Relaxed surfaces of Tl2SnB6O12 (R-3)

Miller indices refer to the conventional cell with roughly a = 7.1 Å, c = 17.3 Å. A slab's termination, or an adsorbate's site, needn't be the most stable one. Unless it was free, the lattice is the bulk crystal's, which may come from another functional.

A (0001) slab (12 B, 24 O, 2 Sn and 4 Tl atoms), relaxed in r2SCAN:
42
Lattice="7.183 0 0 -3.5915 6.2207 0 0 0 24.3637" pbc="T T F"
Tl 0 0 7.39
B 3.958 0.711 8.04
O 2.623 1.096 7.978
O 4.922 1.724 7.978
B 2.228 2.437 8.04
B 4.588 3.072 8.04
O 3.229 3.401 7.978
O 0.927 2.717 8.133
O -1.702 4.059 8.133
O 0.775 5.665 8.133
Sn 0 4.147 9.27
O -0.698 2.656 10.519
O 1.641 4.288 10.519
O -0.942 5.497 10.519
O 5.865 0.381 10.645
O 0.989 0.951 10.645
B -0.336 1.373 10.599
O 3.921 4.888 10.645
B 2.57 5.243 10.599
B -2.234 5.825 10.599
Tl 3.591 2.074 11.419
Tl 0 4.147 12.945
O -0.329 1.332 13.719
O 2.602 5.269 13.719
O -2.273 5.84 13.719
B 5.826 0.396 13.764
O 4.534 0.723 13.844
B 1.021 0.977 13.764
O 1.951 1.933 13.844
O 4.29 3.565 13.844
B 3.927 4.848 13.764
Sn 3.591 2.074 15.094
O 2.817 0.556 16.231
O 5.293 2.161 16.231
O 2.664 3.504 16.231
B -0.997 3.148 16.324
B 1.363 3.783 16.324
B -0.367 5.51 16.324
O 0.362 2.82 16.386
O -1.33 4.497 16.386
O 0.968 5.124 16.386
Tl 0 0 16.974

A (0001) slab (18 B, 36 O, 3 Sn and 6 Tl atoms), relaxed in r2SCAN with the first 23 atoms held:
63
Lattice="7.183 0 0 -3.5915 6.2207 0 0 0 30.1304" pbc="T T F"
Tl 3.591 2.074 11.397
Tl 0 4.147 12.967
O -0.336 1.332 13.732
O 2.606 5.264 13.732
O -2.27 5.846 13.732
B 5.83 0.388 13.783
B 1.012 0.978 13.783
B 3.933 4.855 13.783
O 4.534 0.712 13.851
O 1.941 1.939 13.851
O 4.3 3.57 13.851
Sn 3.591 2.074 15.065
O 2.883 0.577 16.279
O 5.242 2.209 16.279
B -1.012 3.169 16.347
O 2.649 3.435 16.279
B 1.353 3.76 16.347
B -0.341 5.513 16.347
O 0.336 2.815 16.398
O -1.321 4.522 16.398
O 0.985 5.104 16.398
Tl 0 0 17.164
Tl 3.591 2.074 18.733
Tl 0 0 7.399
B 3.958 0.711 8.042
O 2.623 1.097 7.98
O 4.922 1.723 7.98
B 2.228 2.438 8.042
B 4.589 3.072 8.042
O 3.23 3.401 7.98
O 0.927 2.718 8.136
O -1.701 4.058 8.136
O 0.774 5.664 8.136
Sn 0 4.147 9.275
O -0.701 2.655 10.523
O 1.642 4.286 10.523
O -0.942 5.5 10.523
O 5.864 0.38 10.649
O 0.988 0.952 10.649
B -0.337 1.373 10.605
O 3.922 4.889 10.649
B 2.571 5.242 10.605
B -2.234 5.826 10.605
B 0.337 2.774 19.526
O -0.988 3.195 19.481
O 1.319 3.767 19.481
B -1.357 4.542 19.526
B 1.02 5.125 19.526
O -0.331 5.479 19.481
O 0.701 1.492 19.607
O -2.65 4.868 19.607
O 1.949 6.081 19.607
Sn 0 0 20.855
O 1.701 0.089 21.994
O 6.256 1.429 21.994
O 2.818 4.703 21.994
O 3.953 0.746 22.15
B 2.594 1.075 22.089
B 4.955 1.709 22.089
O 2.261 2.424 22.15
O 4.56 3.05 22.15
B 3.225 3.436 22.089
Tl 0 4.147 22.731
